Relaxed structures: Pm-3m SrTiO3(110) on Fm-3m PbTe(110)

4 cells of SrTiO3(110) on 3 of PbTe(110), with [001] along [1-1-2]; the film is strained by +2.1% and +2.1% in the plane and −1.1% along its normal. The learned potential PET-MAD placed the film on the substrate, for up to three pairs of terminations. DFT then relaxed up to 6 Å on each side of the interface, with the rest of the substrate held and the rest of the film rigid, and the same atoms of each slab alone.

The interface (84 O, 30 Pb, 28 Sr, 30 Te and 28 Ti atoms), relaxed in r2SCAN+rVV10:
200
Lattice="4.6017 6.5078 0 -9.2034 6.5078 0 0 0 56" pbc="T T F"
Te -6.905 6.439 7.408
Te -2.303 6.439 7.408
Te 2.298 6.439 7.408
Pb -2.302 3.416 7.584
Pb 2.299 3.416 7.584
Pb -2.302 9.924 7.584
Pb -4.602 6.506 9.515
Pb 0 6.506 9.515
Pb 4.601 6.506 9.515
Te -0.003 3.228 9.638
Te -4.604 9.736 9.638
Te -0.003 9.736 9.638
Pb -2.301 3.254 12.049
Pb 2.301 3.254 12.049
Te -6.902 6.508 12.049
Te -2.301 6.508 12.049
Te 2.301 6.508 12.049
Pb -2.301 9.762 12.049
Pb 0 0 14.35
Te -4.602 3.254 14.35
Te 0 3.254 14.35
Pb -4.602 6.508 14.35
Pb 0 6.508 14.35
Te -4.602 9.762 14.35
Pb -2.301 3.254 16.65
Pb 2.301 3.254 16.65
Te -6.902 6.508 16.65
Te -2.301 6.508 16.65
Te 2.301 6.508 16.65
Pb -2.301 9.762 16.65
Pb 0 0 18.951
Te -4.602 3.254 18.951
Te 0 3.254 18.951
Pb -4.602 6.508 18.951
Pb 0 6.508 18.951
Te -4.602 9.762 18.951
Pb -2.301 3.254 21.252
Pb 2.301 3.254 21.252
Te -6.902 6.508 21.252
Te -2.301 6.508 21.252
Te 2.301 6.508 21.252
Pb -2.301 9.762 21.252
Pb 0 0 23.553
Te -4.602 3.254 23.553
Te 0 3.254 23.553
Pb -4.602 6.508 23.553
Pb 0 6.508 23.553
Te -4.602 9.762 23.553
Te 2.377 6.493 25.779
Pb -2.294 3.229 25.909
Te -2.378 6.517 25.898
Pb -2.321 9.749 25.9
Te -6.885 6.529 25.994
Pb -6.893 9.707 26.174
Te -0.024 9.726 27.872
Pb -4.565 6.265 27.954
Pb 0.166 6.461 28.026
Pb 4.342 6.5 28.197
Te -0.119 3.196 28.3
Te -4.399 9.883 28.439
O 2.074 6.041 29.654
O -7.206 7.424 30.107
O -0.519 7.391 30.132
O -2.709 4.382 30.185
Sr 1.782 8.407 30.848
O -0.456 0.328 31.11
Ti 0.822 1.749 31.104
O 1.727 3.624 31.236
Sr -0.567 5.087 31.204
Ti 2.706 5.246 31.163
Sr -2.837 11.63 31.216
Ti -3.864 5.045 31.293
O -3.029 6.934 31.263
Ti -1.587 8.265 31.274
Sr -5.168 8.392 31.279
O -0.604 10.077 31.263
O -0.818 2.834 32.33
O -5.41 6.12 32.35
O 1.691 6.15 32.403
O -2.965 9.368 32.392
O -5.137 10.925 32.41
O -0.73 7.665 32.74
O -7.594 7.776 32.717
O -3.011 4.539 32.803
Sr 4.066 6.767 33.849
Ti -4.028 10.021 33.816
Ti -1.719 3.413 33.855
Sr 1.764 3.506 33.919
O -0.466 5.17 33.871
Ti -6.325 6.736 33.887
O -5.139 8.458 33.888
O 1.702 8.46 33.921
Sr -0.561 10.024 33.924
O -2.88 11.729 33.908
Ti 0.563 6.738 33.961
Sr -2.883 6.799 33.96
O -0.502 2.681 35.16
O -5.113 5.96 35.176
O 1.784 5.99 35.209
O -2.803 9.227 35.189
O -5.176 10.88 35.217
O -2.788 4.348 35.347
O -7.399 7.603 35.325
O -0.505 7.554 35.323
Ti 0.61 1.907 36.61
O 1.76 3.534 36.61
Ti -3.992 5.161 36.61
Sr -0.54 5.161 36.61
Ti 2.911 5.161 36.61
O -2.841 6.788 36.61
O 4.061 6.788 36.61
Sr -5.142 8.415 36.61
Ti -1.691 8.415 36.61
Sr 1.76 8.415 36.61
O -0.54 10.042 36.61
Sr -2.841 11.668 36.61
O -0.54 2.72 37.974
O -2.841 4.347 37.974
O -5.142 5.974 37.974
O 1.76 5.974 37.974
O -7.443 7.601 37.974
O -0.54 7.601 37.974
O -2.841 9.228 37.974
O -5.142 10.855 37.974
Ti -1.691 3.534 39.338
Sr 1.76 3.534 39.338
O -0.54 5.161 39.338
Ti -6.293 6.788 39.338
Sr -2.841 6.788 39.338
Ti 0.61 6.788 39.338
Sr 4.061 6.788 39.338
O -5.142 8.415 39.338
O 1.76 8.415 39.338
Ti -3.992 10.042 39.338
Sr -0.54 10.042 39.338
O -2.841 11.668 39.338
O -0.54 2.72 40.702
O -2.841 4.347 40.702
O -5.142 5.974 40.702
O 1.76 5.974 40.702
O -7.443 7.601 40.702
O -0.54 7.601 40.702
O -2.841 9.228 40.702
O -5.142 10.855 40.702
Ti 0.61 1.907 42.066
O 1.76 3.534 42.066
Ti -3.992 5.161 42.066
Sr -0.54 5.161 42.066
Ti 2.911 5.161 42.066
O -2.841 6.788 42.066
O 4.061 6.788 42.066
Sr -5.142 8.415 42.066
Ti -1.691 8.415 42.066
Sr 1.76 8.415 42.066
O -0.54 10.042 42.066
Sr -2.841 11.668 42.066
O -0.54 2.72 43.429
O -2.841 4.347 43.429
O -5.142 5.974 43.429
O 1.76 5.974 43.429
O -7.443 7.601 43.429
O -0.54 7.601 43.429
O -2.841 9.228 43.429
O -5.142 10.855 43.429
Ti -1.633 3.505 44.802
Sr 1.801 3.513 44.76
O -0.554 5.169 44.79
Ti -6.234 6.759 44.802
Sr -2.801 6.767 44.76
Ti 0.668 6.759 44.802
Sr 4.102 6.767 44.76
O -5.156 8.423 44.79
O 1.747 8.423 44.79
Ti -3.933 10.013 44.802
Sr -0.5 10.021 44.76
O -2.855 11.677 44.79
O -3.006 4.467 45.985
O -7.608 7.721 45.985
O -0.705 7.721 45.985
O -5.307 10.975 45.985
O -0.742 2.861 46.31
O -5.344 6.115 46.31
O 1.558 6.115 46.31
O -3.043 9.369 46.31
Ti 0.842 1.76 47.523
Ti -3.76 5.014 47.523
Ti 3.142 5.014 47.523
Sr -0.481 5.126 47.508
Ti -1.459 8.268 47.523
Sr -5.083 8.38 47.508
Sr 1.82 8.38 47.508
Sr -2.782 11.634 47.508
O 1.635 3.618 47.591
O -2.966 6.872 47.591
O 3.936 6.872 47.591
O -0.666 10.126 47.591
O -2.632 4.202 48.565
O -7.234 7.456 48.565
O -0.331 7.456 48.565
O -4.933 10.71 48.565

The strained slab of Pm-3m SrTiO3(110) alone (84 O, 28 Sr and 28 Ti atoms), relaxed in r2SCAN+rVV10:
140
Lattice="4.6017 6.5078 0 -9.2034 6.5078 0 0 0 32" pbc="T T F"
O -2.693 4.247 6.793
O -7.295 7.501 6.793
O -0.392 7.501 6.793
O -4.994 10.755 6.793
O 1.607 3.639 7.795
Sr -0.534 5.167 7.808
O -2.994 6.895 7.795
O 3.908 6.893 7.795
Sr -5.136 8.421 7.808
Sr 1.767 8.421 7.808
O -0.693 10.148 7.795
Sr -2.835 11.675 7.808
Ti 0.786 1.795 7.851
Ti -3.818 5.047 7.851
Ti 3.086 5.049 7.851
Ti -1.517 8.3 7.851
O -0.797 2.896 8.976
O -5.397 6.152 8.976
O 1.504 6.15 8.976
O -3.097 9.405 8.976
O -3.055 4.496 9.391
O -7.655 7.752 9.391
O -0.754 7.75 9.391
O -5.354 11.006 9.391
Ti -1.623 3.559 10.519
O -0.588 5.17 10.531
Ti -6.227 6.809 10.519
Ti 0.678 6.813 10.519
O -5.188 8.426 10.531
O 1.713 8.424 10.531
Ti -3.926 10.063 10.519
O -2.887 11.68 10.531
Sr 1.782 3.539 10.582
Sr -2.821 6.793 10.582
Sr 4.083 6.793 10.583
Sr -0.521 10.046 10.582
O -0.511 2.695 11.816
O 1.79 5.949 11.816
O -5.112 5.95 11.816
O -2.811 9.204 11.816
O -2.821 4.323 11.97
O -7.422 7.578 11.97
O -0.52 7.577 11.97
O -5.121 10.832 11.97
Ti 0.624 1.9 13.261
O 1.774 3.527 13.261
Ti -3.978 5.154 13.261
Sr -0.527 5.154 13.261
Ti 2.924 5.154 13.261
O -2.828 6.781 13.261
O 4.075 6.781 13.261
Sr -5.129 8.408 13.261
Ti -1.677 8.408 13.261
Sr 1.774 8.408 13.261
O -0.527 10.035 13.261
Sr -2.828 11.662 13.261
O -0.527 2.714 14.624
O -2.828 4.341 14.624
O -5.129 5.968 14.624
O 1.774 5.968 14.624
O -7.429 7.595 14.624
O -0.527 7.595 14.624
O -2.828 9.222 14.624
O -5.129 10.848 14.624
Ti -1.677 3.527 15.988
Sr 1.774 3.527 15.988
O -0.527 5.154 15.988
Ti -6.279 6.781 15.988
Sr -2.828 6.781 15.988
Ti 0.624 6.781 15.988
Sr 4.075 6.781 15.988
O -5.129 8.408 15.988
O 1.774 8.408 15.988
Ti -3.978 10.035 15.988
Sr -0.527 10.035 15.988
O -2.828 11.662 15.988
O -0.527 2.714 17.352
O -2.828 4.341 17.352
O -5.129 5.968 17.352
O 1.774 5.968 17.352
O -7.429 7.595 17.352
O -0.527 7.595 17.352
O -2.828 9.222 17.352
O -5.129 10.848 17.352
Ti 0.624 1.9 18.716
O 1.774 3.527 18.716
Ti -3.978 5.154 18.716
Sr -0.527 5.154 18.716
Ti 2.924 5.154 18.716
O -2.828 6.781 18.716
O 4.075 6.781 18.716
Sr -5.129 8.408 18.716
Ti -1.677 8.408 18.716
Sr 1.774 8.408 18.716
O -0.527 10.035 18.716
Sr -2.828 11.662 18.716
O -0.527 2.714 20.08
O -2.828 4.341 20.08
O -5.129 5.968 20.08
O 1.774 5.968 20.08
O -7.429 7.595 20.08
O -0.527 7.595 20.08
O -2.828 9.222 20.08
O -5.129 10.848 20.08
Sr 1.815 3.507 21.41
O -0.54 5.162 21.441
Sr -2.787 6.761 21.41
Sr 4.115 6.761 21.41
O -5.142 8.416 21.441
O 1.76 8.416 21.441
Sr -0.486 10.014 21.41
O -2.841 11.67 21.441
Ti -1.619 3.498 21.452
Ti -6.221 6.752 21.452
Ti 0.682 6.752 21.452
Ti -3.92 10.006 21.452
O -2.993 4.46 22.635
O -7.594 7.714 22.635
O -0.692 7.714 22.635
O -5.293 10.968 22.635
O -0.729 2.855 22.961
O -5.331 6.109 22.961
O 1.572 6.109 22.961
O -3.03 9.363 22.961
Ti 0.855 1.753 24.173
O 1.649 3.612 24.241
Ti -3.747 5.007 24.173
Ti 3.156 5.007 24.173
Sr -0.468 5.12 24.158
O -2.953 6.866 24.241
O 3.95 6.866 24.241
Ti -1.446 8.261 24.173
Sr -5.069 8.374 24.158
Sr 1.833 8.374 24.158
O -0.652 10.12 24.241
Sr -2.769 11.627 24.158
O -2.619 4.196 25.216
O -7.22 7.45 25.216
O -0.318 7.45 25.216
O -4.92 10.704 25.216
